Relaxed structures: P63/mmc Zr(10-11) on Fm-3m CaS(100)

7 cells of Zr(10-11) on 8 of CaS(100), with [10-1-2] along [010]; the film is strained by +0.4% and −2.9% in the plane and +1.5% along its normal. The learned potential PET-MAD placed the film on the substrate, for up to three pairs of terminations. DFT then relaxed up to 6 Å on each side of the interface, with the rest of the substrate held and the rest of the film rigid, and the same atoms of each slab alone.

The interface (Ca56S56Zr70), relaxed in r2SCAN+rVV10:
182
Lattice="-8.0386 8.0386 0 -4.0193 -12.0579 0 0 0 43.2" pbc="T T F"
Ca -4.016 -8.041 6.633
S -6.026 -6.031 6.552
Ca -8.035 -4.022 6.633
Ca -4.016 -4.022 6.633
S -10.045 -2.012 6.552
S -6.026 -2.012 6.552
S -2.006 -2.012 6.552
Ca -8.035 -0.003 6.633
Ca -4.016 -0.003 6.633
S -10.045 2.008 6.552
S -6.026 2.008 6.552
S -2.007 2.008 6.552
Ca -8.035 4.017 6.633
Ca -4.016 4.017 6.633
S -6.026 6.027 6.552
Ca -8.035 8.036 6.633
S -4.019 -8.039 9.426
Ca -6.027 -6.03 9.392
S -8.038 -4.02 9.426
S -4.019 -4.02 9.426
Ca -10.046 -2.01 9.392
Ca -6.027 -2.01 9.392
Ca -2.007 -2.01 9.392
S -8.038 -0.001 9.426
S -4.019 -0.001 9.426
S 0 -0.001 9.426
Ca -10.046 2.009 9.392
Ca -6.027 2.009 9.392
Ca -2.007 2.009 9.392
S -8.038 4.019 9.426
S -4.019 4.019 9.426
Ca -6.027 6.028 9.392
Ca -4.019 -8.039 12.249
S -6.029 -6.029 12.249
S -2.01 -6.029 12.249
Ca -8.039 -4.019 12.249
Ca -4.019 -4.019 12.249
S -10.048 -2.01 12.249
S -6.029 -2.01 12.249
S -2.01 -2.01 12.249
Ca -8.039 0 12.249
Ca -4.019 0 12.249
Ca 0 0 12.249
S -6.029 2.01 12.249
S -2.01 2.01 12.249
Ca -8.039 4.019 12.249
Ca -4.019 4.019 12.249
S -6.029 6.029 12.249
S -4.019 -8.039 15.091
Ca -6.029 -6.029 15.091
Ca -2.01 -6.029 15.091
S -8.039 -4.019 15.091
S -4.019 -4.019 15.091
Ca -10.048 -2.01 15.091
Ca -6.029 -2.01 15.091
Ca -2.01 -2.01 15.091
S -8.039 0 15.091
S -4.019 0 15.091
S 0 0 15.091
Ca -6.029 2.01 15.091
Ca -2.01 2.01 15.091
S -8.039 4.019 15.091
S -4.019 4.019 15.091
Ca -6.029 6.029 15.091
Ca -4.019 -8.039 17.933
S -6.029 -6.029 17.933
S -2.01 -6.029 17.933
Ca -8.039 -4.019 17.933
Ca -4.019 -4.019 17.933
S -10.048 -2.01 17.933
S -6.029 -2.01 17.933
S -2.01 -2.01 17.933
Ca -8.039 0 17.933
Ca -4.019 0 17.933
Ca 0 0 17.933
S -6.029 2.01 17.933
S -2.01 2.01 17.933
Ca -8.039 4.019 17.933
Ca -4.019 4.019 17.933
S -6.029 6.029 17.933
S -8.026 -4.006 20.724
S -4.031 -4.006 20.712
S -4.033 -0.012 20.724
Ca -6.024 -10.049 20.768
S -8.027 -8.032 20.789
S -4.022 -8.044 20.773
Ca -6.016 -6.038 20.768
Ca -10.06 -2.002 20.802
Ca -6.044 -1.993 20.759
Ca -2 -2.021 20.768
S -8.026 -0.011 20.828
S -0.005 -0.011 20.789
Ca -10.034 1.995 20.762
Ca -6.037 2.023 20.801
S -8.033 4.024 20.773
Ca -6.028 6.025 20.768
Ca -8.038 -4.02 23.437
Ca -4.024 -4.011 23.443
Ca -4.019 0.004 23.436
S -2.01 -6.03 23.547
Ca -7.991 -8.008 23.642
Ca -4.021 -8.039 23.593
S -9.994 -5.993 23.611
S -5.964 -5.95 23.622
S -2.087 -2.069 23.627
S -10.078 -2.037 23.642
Ca -0.028 -0.043 23.644
S -6.002 2.043 23.64
S -2.046 1.955 23.61
Ca -8.041 4.021 23.591
Ca -8.047 0.009 23.76
S -6.034 -2.002 23.899
Zr -2.236 -5.811 26.127
Zr -9.612 -5.434 26.201
Zr -2.607 1.575 26.204
Zr -5.354 -5.381 26.294
Zr -2.651 -2.688 26.303
Zr -10.181 -2.348 26.339
Zr -5.689 2.146 26.334
Zr -7.278 -2.989 26.431
Zr -5.051 -0.769 26.428
Zr -4.315 -8.156 26.819
Zr -7.925 4.304 26.816
Zr -7.479 -7.626 27.039
Zr -0.404 -0.555 27.041
Zr -8.097 0.069 27.131
Zr -5.148 -2.892 28.608
Zr -7.456 -5.025 28.806
Zr -3.01 -0.587 28.801
Zr -5.829 4.647 28.85
Zr -4.652 -10.241 28.856
Zr -10.454 -0.045 28.969
Zr -7.989 2.421 28.973
Zr -3.024 -5 29.153
Zr -10.428 -4.309 29.207
Zr -3.714 2.395 29.208
Zr -8.199 -2.107 29.292
Zr -5.918 0.178 29.294
Zr -5.37 -7.172 29.363
Zr -8.886 5.38 29.362
Zr -7.766 -7.155 31.339
Zr -5.469 -4.858 31.339
Zr -3.172 -2.562 31.339
Zr -10.636 -1.987 31.339
Zr -0.875 -0.265 31.339
Zr -8.34 0.309 31.339
Zr -6.043 2.606 31.339
Zr -5.602 -9.318 31.756
Zr -3.306 -7.021 31.756
Zr -8.473 -4.151 31.756
Zr -6.177 -1.854 31.756
Zr -3.88 0.443 31.756
Zr -9.047 3.314 31.756
Zr -6.751 5.611 31.756
Zr -5.745 -6.883 33.808
Zr -3.448 -4.586 33.808
Zr -10.912 -4.012 33.808
Zr -1.151 -2.29 33.808
Zr -8.616 -1.715 33.808
Zr -6.319 0.581 33.808
Zr -4.022 2.878 33.808
Zr -3.572 -9.049 34.32
Zr -8.74 -6.178 34.32
Zr -6.443 -3.881 34.32
Zr -4.147 -1.585 34.32
Zr -1.85 0.712 34.32
Zr -9.314 1.287 34.32
Zr -7.018 3.583 34.32
Zr -6.122 -8.801 36.214
Zr -3.826 -6.505 36.214
Zr -1.529 -4.208 36.214
Zr -8.993 -3.634 36.214
Zr -6.697 -1.337 36.214
Zr -4.4 0.96 36.214
Zr -7.271 6.128 36.214
Zr -3.902 -11.009 36.624
Zr -6.773 -5.841 36.624
Zr -4.476 -3.544 36.624
Zr -2.179 -1.248 36.624
Zr -9.644 -0.673 36.624
Zr -7.347 1.623 36.624
Zr -5.05 3.92 36.624

The strained slab of P63/mmc Zr(10-11) alone (Zr70), relaxed in r2SCAN+rVV10:
70
Lattice="-8.0386 8.0386 0 -4.0193 -12.0579 0 0 0 24" pbc="T T F"
Zr -4.334 -8.28 6.892
Zr -2.037 -5.983 6.892
Zr -9.501 -5.409 6.892
Zr -7.204 -3.112 6.892
Zr -4.908 -0.816 6.892
Zr -2.611 1.481 6.892
Zr -7.779 4.352 6.892
Zr -7.291 -7.626 7.341
Zr -4.994 -5.33 7.341
Zr -2.697 -3.033 7.341
Zr -10.162 -2.459 7.341
Zr -0.401 -0.736 7.341
Zr -7.865 -0.162 7.341
Zr -5.568 2.135 7.341
Zr -4.663 -10.253 9.257
Zr -7.534 -5.086 9.257
Zr -5.237 -2.789 9.257
Zr -2.941 -0.492 9.257
Zr -10.405 0.082 9.257
Zr -8.108 2.379 9.257
Zr -5.812 4.675 9.257
Zr -5.356 -7.264 9.742
Zr -3.06 -4.967 9.742
Zr -10.524 -4.393 9.742
Zr -8.227 -2.096 9.742
Zr -5.931 0.201 9.742
Zr -3.634 2.497 9.742
Zr -8.802 5.368 9.742
Zr -7.78 -7.131 11.795
Zr -5.484 -4.834 11.795
Zr -3.187 -2.537 11.795
Zr -10.651 -1.963 11.795
Zr -0.89 -0.241 11.795
Zr -8.354 0.334 11.795
Zr -6.058 2.63 11.795
Zr -5.617 -9.294 12.211
Zr -3.32 -6.997 12.211
Zr -8.488 -4.126 12.211
Zr -6.191 -1.83 12.211
Zr -3.894 0.467 12.211
Zr -9.062 3.338 12.211
Zr -6.765 5.635 12.211
Zr -5.759 -6.859 14.264
Zr -3.463 -4.562 14.264
Zr -10.927 -3.988 14.264
Zr -1.166 -2.265 14.264
Zr -8.63 -1.691 14.264
Zr -6.333 0.605 14.264
Zr -4.037 2.902 14.264
Zr -3.587 -9.025 14.776
Zr -8.755 -6.154 14.776
Zr -6.458 -3.857 14.776
Zr -4.161 -1.56 14.776
Zr -1.865 0.737 14.776
Zr -9.329 1.311 14.776
Zr -7.032 3.608 14.776
Zr -6.137 -8.777 16.67
Zr -3.841 -6.48 16.67
Zr -1.544 -4.184 16.67
Zr -9.008 -3.609 16.67
Zr -6.711 -1.312 16.67
Zr -4.415 0.984 16.67
Zr -7.286 6.152 16.67
Zr -3.917 -10.985 17.08
Zr -6.788 -5.817 17.08
Zr -4.491 -3.52 17.08
Zr -2.194 -1.223 17.08
Zr -9.659 -0.649 17.08
Zr -7.362 1.648 17.08
Zr -5.065 3.944 17.08
